Relaxed structures: Fm-3m Rh(111) on R-3c Al2O3(0001)

13 cells of Rh(111) on 4 of Al2O3(0001), with [13-4] along [1-210]; the film is strained by −1.8% and −1.8% in the plane and +1.2% along its normal. The learned potential PET-MAD placed the film on the substrate, for up to three pairs of terminations. DFT then relaxed up to 6 Å on each side of the interface, with the rest of the substrate held and the rest of the film rigid, and the same atoms of each slab alone.

The interface (Al64O96Rh78), relaxed in r2SCAN+rVV10:
238
Lattice="9.4981 0 0 -4.7491 8.2256 0 0 0 43.2" pbc="T T F"
Al 0.001 2.742 7.14
Al 4.75 2.742 7.14
Al -2.374 6.855 7.14
Al 2.375 6.855 7.14
O 3.249 0.062 7.333
O 7.999 0.062 7.333
O 0.804 1.268 7.333
O 5.553 1.268 7.333
O 3.071 2.781 7.332
O 7.82 2.781 7.332
O 0.875 4.175 7.333
O 5.624 4.175 7.333
O -1.571 5.381 7.333
O 3.178 5.381 7.333
O 0.697 6.894 7.332
O 5.446 6.894 7.332
Al 2.375 1.37 8.215
Al 7.124 1.37 8.215
Al 0 5.483 8.215
Al 4.749 5.483 8.215
Al 0 0 8.479
Al 4.749 0 8.479
Al -2.374 4.112 8.479
Al 2.375 4.112 8.479
O 1.637 0.089 9.479
O 6.386 0.089 9.479
O 3.853 1.371 9.48
O 8.602 1.371 9.48
O 1.634 2.649 9.479
O 6.383 2.649 9.479
O -0.737 4.202 9.479
O 4.012 4.202 9.479
O 1.478 5.484 9.48
O 6.227 5.484 9.48
O -0.74 6.762 9.479
O 4.009 6.762 9.479
Al 0 2.741 10.354
Al 4.749 2.741 10.354
Al -2.375 6.854 10.354
Al 2.375 6.854 10.354
Al 2.374 1.371 10.811
Al 7.123 1.371 10.811
Al 0 5.484 10.811
Al 4.749 5.484 10.811
O 0.727 1.482 11.657
O 5.476 1.482 11.657
O -1.454 2.742 11.657
O 3.295 2.742 11.657
O 0.727 4.001 11.657
O 5.476 4.001 11.657
O -1.647 5.595 11.657
O 3.102 5.595 11.657
O -3.829 6.855 11.657
O 0.92 6.855 11.657
O -1.647 8.114 11.657
O 3.102 8.114 11.657
Al 0 0 12.495
Al 4.749 0 12.495
Al -2.375 4.113 12.495
Al 2.375 4.113 12.495
Al 0 2.742 12.977
Al 4.749 2.742 12.977
Al -2.375 6.855 12.977
Al 2.374 6.855 12.977
O 1.454 0 13.815
O 6.203 0 13.815
O -0.727 1.26 13.815
O 4.022 1.26 13.815
O 1.647 2.853 13.815
O 6.396 2.853 13.815
O -0.92 4.113 13.815
O 3.829 4.113 13.815
O -3.102 5.372 13.815
O 1.647 5.372 13.815
O -0.727 6.966 13.815
O 4.022 6.966 13.815
Al 2.374 1.371 14.653
Al 7.124 1.371 14.653
Al 0 5.484 14.653
Al 4.749 5.484 14.653
Al 0 0 15.136
Al 4.749 0 15.136
Al -2.375 4.113 15.136
Al 2.375 4.113 15.136
O 3.102 0.111 15.974
O 7.851 0.111 15.974
O 0.92 1.371 15.974
O 5.669 1.371 15.974
O 3.102 2.631 15.974
O 7.851 2.631 15.974
O 0.727 4.224 15.974
O 5.476 4.224 15.974
O -1.454 5.484 15.974
O 3.295 5.484 15.974
O 0.727 6.743 15.974
O 5.476 6.743 15.974
Al 0 2.742 16.812
Al 4.749 2.742 16.812
Al -2.375 6.855 16.812
Al 2.374 6.855 16.812
Al 2.374 1.371 17.295
Al 7.124 1.371 17.295
Al 0 5.484 17.295
Al 4.749 5.484 17.295
O -0.727 1.482 18.133
O 4.022 1.482 18.133
O 1.454 2.742 18.133
O 6.203 2.742 18.133
O -0.727 4.001 18.133
O 4.022 4.001 18.133
O -3.102 5.595 18.133
O 1.647 5.595 18.133
O -0.92 6.855 18.133
O 3.829 6.855 18.133
O -3.102 8.114 18.133
O 1.647 8.114 18.133
Al 0 0 18.962
Al -2.374 4.115 18.971
Al 2.372 4.112 18.97
Al 0.002 8.224 18.968
Al -0.005 2.736 19.452
Al 4.749 2.742 19.456
Al -2.377 6.861 19.451
Al 2.382 6.853 19.452
O 3.297 0.01 20.299
O 8.025 0.017 20.279
O 0.751 1.269 20.279
O 5.502 1.283 20.323
O 3.108 2.823 20.322
O 7.841 2.851 20.304
O 0.896 4.107 20.313
O 5.639 4.122 20.327
O -1.642 5.395 20.313
O 3.109 5.366 20.303
O 0.744 6.948 20.309
O 5.472 6.941 20.281
Al 2.372 1.349 21.283
Al 7.145 1.378 21.284
Al 0.001 5.485 21.292
Al 4.731 5.499 21.287
Al -0.001 0.001 21.53
Al 4.775 -0.001 21.558
Al -2.387 4.136 21.565
Al 2.363 4.092 21.563
O 1.581 0.074 22.389
O 8.644 1.337 22.389
O 4.019 6.82 22.392
O 6.356 0.108 22.463
O 3.904 1.293 22.48
O 1.667 2.668 22.472
O 6.427 2.739 22.502
O -0.819 4.232 22.456
O 3.919 4.195 22.491
O 1.498 5.403 22.454
O 6.226 5.452 22.476
O -0.676 6.821 22.451
Al 4.747 2.736 22.892
Al -0.014 2.757 22.896
Al 2.37 6.838 22.901
Al -2.355 6.866 22.893
Rh 6.969 0.594 25.017
Rh 1.864 1.897 25.005
Rh 6.3 3.113 25.017
Rh 3.701 3.819 25.034
Rh 5.549 5.66 25.006
Rh 4.392 1.221 25.053
Rh 1.158 4.439 25.073
Rh -1.391 5.008 25.069
Rh 0.372 6.932 25.062
Rh -4.7 8.2 25.118
Rh -0.702 2.484 25.22
Rh 2.992 6.3 25.216
Rh -2.156 7.592 25.218
Rh 5.867 1.668 27.231
Rh 3.32 2.325 27.224
Rh 5.159 4.199 27.214
Rh 1.485 0.439 27.289
Rh 8.41 1.009 27.295
Rh 0.774 2.953 27.262
Rh -1.802 3.575 27.314
Rh 2.591 4.828 27.329
Rh 0.033 5.473 27.269
Rh -2.52 6.087 27.265
Rh 4.453 6.732 27.301
Rh 1.847 7.366 27.254
Rh -0.691 8.008 27.328
Rh 4.781 2.731 29.447
Rh 5.517 0.207 29.474
Rh 2.953 0.844 29.464
Rh 0.389 1.47 29.476
Rh 7.332 2.099 29.467
Rh 2.226 3.358 29.474
Rh -0.334 4.001 29.467
Rh 6.598 4.632 29.471
Rh 4.056 5.259 29.468
Rh 1.487 5.898 29.476
Rh -1.065 6.526 29.474
Rh -3.614 7.166 29.478
Rh 3.316 7.787 29.474
Rh 6.977 0.613 31.693
Rh 4.42 1.245 31.693
Rh 1.863 1.878 31.693
Rh -0.695 2.511 31.693
Rh 6.246 3.144 31.693
Rh 3.689 3.776 31.693
Rh 1.132 4.409 31.693
Rh -1.425 5.042 31.693
Rh 5.516 5.675 31.693
Rh 2.958 6.307 31.693
Rh 0.401 6.94 31.693
Rh -2.156 7.573 31.693
Rh -4.713 8.206 31.693
Rh 1.493 0.409 33.877
Rh 8.434 1.042 33.877
Rh 5.877 1.674 33.877
Rh 3.32 2.307 33.877
Rh 0.762 2.94 33.877
Rh -1.795 3.573 33.877
Rh 5.146 4.205 33.877
Rh 2.589 4.838 33.877
Rh 0.032 5.471 33.877
Rh -2.526 6.104 33.877
Rh 4.415 6.736 33.877
Rh 1.858 7.369 33.877
Rh -0.699 8.002 33.877
Rh 5.512 0.197 36.046
Rh 2.955 0.829 36.046
Rh 0.398 1.462 36.046
Rh 7.339 2.095 36.046
Rh 4.782 2.728 36.046
Rh 2.224 3.36 36.046
Rh -0.333 3.993 36.046
Rh 6.608 4.626 36.046
Rh 4.051 5.259 36.046
Rh 1.494 5.891 36.046
Rh -1.063 6.524 36.046
Rh -3.62 7.157 36.046
Rh 3.32 7.79 36.046

The strained slab of Fm-3m Rh(111) alone (Rh78), relaxed in r2SCAN+rVV10:
78
Lattice="9.4981 0 0 -4.7491 8.2256 0 0 0 24" pbc="T T F"
Rh 6.986 0.61 6.52
Rh 4.429 1.243 6.52
Rh 1.872 1.876 6.52
Rh -0.685 2.509 6.521
Rh 6.256 3.141 6.52
Rh 3.699 3.774 6.52
Rh 1.142 4.407 6.52
Rh -1.416 5.04 6.52
Rh 5.525 5.672 6.52
Rh 2.968 6.305 6.52
Rh 0.411 6.938 6.52
Rh -2.146 7.57 6.52
Rh -4.704 8.203 6.52
Rh 1.495 0.415 8.694
Rh 8.436 1.048 8.694
Rh 5.879 1.68 8.694
Rh 3.322 2.313 8.694
Rh 0.764 2.946 8.694
Rh -1.793 3.578 8.694
Rh 5.148 4.211 8.694
Rh 2.591 4.844 8.694
Rh 0.034 5.477 8.694
Rh -2.523 6.109 8.694
Rh 4.417 6.742 8.694
Rh 1.86 7.375 8.694
Rh -0.697 8.008 8.694
Rh 5.508 0.211 10.89
Rh 2.951 0.843 10.89
Rh 0.394 1.476 10.89
Rh 7.335 2.109 10.89
Rh 4.777 2.742 10.89
Rh 2.22 3.374 10.89
Rh -0.337 4.007 10.89
Rh 6.604 4.64 10.89
Rh 4.047 5.273 10.89
Rh 1.49 5.905 10.89
Rh -1.068 6.538 10.89
Rh -3.625 7.171 10.89
Rh 3.316 7.803 10.89
Rh 6.978 0.619 13.11
Rh 4.421 1.252 13.11
Rh 1.864 1.885 13.11
Rh -0.693 2.518 13.11
Rh 6.247 3.15 13.11
Rh 3.69 3.783 13.11
Rh 1.133 4.416 13.11
Rh -1.424 5.048 13.11
Rh 5.517 5.681 13.11
Rh 2.96 6.314 13.11
Rh 0.403 6.947 13.11
Rh -2.155 7.579 13.11
Rh -4.712 8.212 13.11
Rh 1.494 0.415 15.294
Rh 8.435 1.048 15.294
Rh 5.878 1.681 15.294
Rh 3.321 2.314 15.294
Rh 0.763 2.946 15.294
Rh -1.794 3.579 15.294
Rh 5.147 4.212 15.294
Rh 2.59 4.845 15.294
Rh 0.033 5.477 15.294
Rh -2.524 6.11 15.294
Rh 4.417 6.743 15.294
Rh 1.859 7.376 15.294
Rh -0.698 8.008 15.294
Rh 5.514 0.203 17.464
Rh 2.956 0.836 17.464
Rh 0.399 1.469 17.464
Rh 7.34 2.102 17.464
Rh 4.783 2.734 17.464
Rh 2.226 3.367 17.464
Rh -0.331 4 17.464
Rh 6.609 4.633 17.464
Rh 4.052 5.265 17.464
Rh 1.495 5.898 17.464
Rh -1.062 6.531 17.464
Rh -3.619 7.163 17.464
Rh 3.322 7.796 17.464
